Relaxed structures: P42/mnm MnO2(110) on P42/mnm TiO2(110)

1 cell of MnO2(110) on 1 of TiO2(110), with [001] along [001]; the film is strained by +4.7% and +3.3% in the plane and −1.0% along its normal. The learned potential PET-MAD placed the film on the substrate, for up to three pairs of terminations. DFT then relaxed up to 6 Å on each side of the interface, with the rest of the substrate held and the rest of the film rigid, and the same atoms of each slab alone.

The interface (14 Mn, 52 O and 12 Ti atoms), relaxed in r2SCAN+rVV10:
78
Lattice="2.9574 0 0 0 6.4877 0 0 0 53.76" pbc="T T F"
O 0.01 6.484 6.718
Ti 1.497 0.003 7.78
O 1.484 2.026 7.846
O 1.485 4.46 7.852
Ti 0.004 3.245 8.174
O 0 0.003 9.257
O 0 3.242 9.971
Ti 0.012 6.487 11.109
O 1.478 1.298 11.218
O 1.478 5.187 11.217
Ti 1.478 3.243 11.329
O 0 3.244 12.505
O 0 0 13.209
Ti 1.479 0 14.479
O 1.479 1.974 14.479
Ti 0 3.244 14.479
O 1.479 4.514 14.479
O 0 0 15.749
O 0 3.244 16.453
Ti 0 0 17.723
O 1.479 1.27 17.723
Ti 1.479 3.244 17.723
O 1.479 5.218 17.723
O 0 3.244 18.993
O 0 0 19.697
Ti 1.476 0.001 20.963
O 1.477 1.977 20.969
Ti 2.953 3.245 20.968
O 1.477 4.512 20.969
O 2.956 0.001 22.229
O 2.953 3.245 22.95
Ti 2.95 0.003 24.199
O 1.474 1.267 24.206
Ti 1.472 3.248 24.214
O 1.474 5.224 24.207
O 2.953 3.246 25.475
O 2.953 0.001 26.177
Mn 1.474 0.002 27.366
O 1.474 1.993 27.359
Mn 2.953 3.245 27.358
O 1.474 4.498 27.359
O 2.953 0.002 28.545
O 2.953 3.244 29.237
Mn 2.953 0.001 30.415
O 1.475 1.251 30.418
Mn 1.474 3.245 30.416
O 1.475 5.24 30.417
O 2.953 3.246 31.595
O 2.953 6.487 32.289
Mn 1.475 0.001 33.476
O 1.476 2.005 33.475
Mn 2.954 3.245 33.476
O 1.475 4.485 33.479
O 2.953 0.002 34.663
O 2.953 3.243 35.357
Mn 2.954 0.001 36.544
O 1.475 1.241 36.546
Mn 1.475 3.244 36.544
O 1.476 5.249 36.543
O 2.953 3.246 37.731
O 2.953 6.487 38.424
Mn 1.475 0.001 39.611
O 1.476 2.005 39.61
Mn 2.954 3.245 39.611
O 1.475 4.485 39.614
O 2.953 0.002 40.798
O 2.953 3.243 41.492
Mn 1.474 3.242 42.636
O 1.473 1.267 42.685
O 1.473 5.22 42.68
Mn 2.952 6.487 42.732
O 2.953 3.244 43.858
O 2.953 6.485 44.593
Mn 2.951 3.243 45.666
O 1.474 2.059 45.927
O 1.472 4.425 45.931
Mn 1.471 6.486 45.941
O 2.949 0.003 46.996

The strained slab of P42/mnm MnO2(110) alone (14 Mn and 28 O atoms), relaxed in r2SCAN+rVV10:
42
Lattice="2.9574 0 0 0 6.4877 0 0 0 34.56" pbc="T T F"
O 2.954 6.487 6.938
Mn 1.475 0 8.018
O 1.475 2.043 7.966
O 1.475 4.446 7.965
Mn 2.954 3.244 8.18
O 2.953 0 9.289
O 2.954 3.244 9.966
Mn 2.954 0 11.11
O 1.476 1.268 11.146
O 1.476 5.221 11.145
Mn 1.476 3.244 11.178
O 2.955 3.245 12.332
O 2.955 6.486 13.025
Mn 1.476 0 14.213
O 1.477 2.005 14.211
Mn 2.955 3.245 14.213
O 1.476 4.484 14.215
O 2.955 0.002 15.399
O 2.955 3.243 16.093
Mn 2.955 0.001 17.28
O 1.476 1.241 17.283
Mn 1.476 3.244 17.28
O 1.477 5.249 17.279
O 2.955 3.245 18.467
O 2.955 6.486 19.161
Mn 1.476 0 20.348
O 1.477 2.005 20.347
Mn 2.955 3.245 20.348
O 1.476 4.484 20.35
O 2.955 0.002 21.535
O 2.955 3.243 22.229
O 1.475 1.266 23.421
Mn 1.476 3.242 23.373
O 1.475 5.219 23.417
Mn 2.953 6.487 23.469
O 2.954 3.243 24.594
O 2.954 6.485 25.33
Mn 2.953 3.242 26.402
O 1.475 2.058 26.664
O 1.474 4.425 26.667
Mn 1.472 6.486 26.677
O 2.951 0.003 27.733
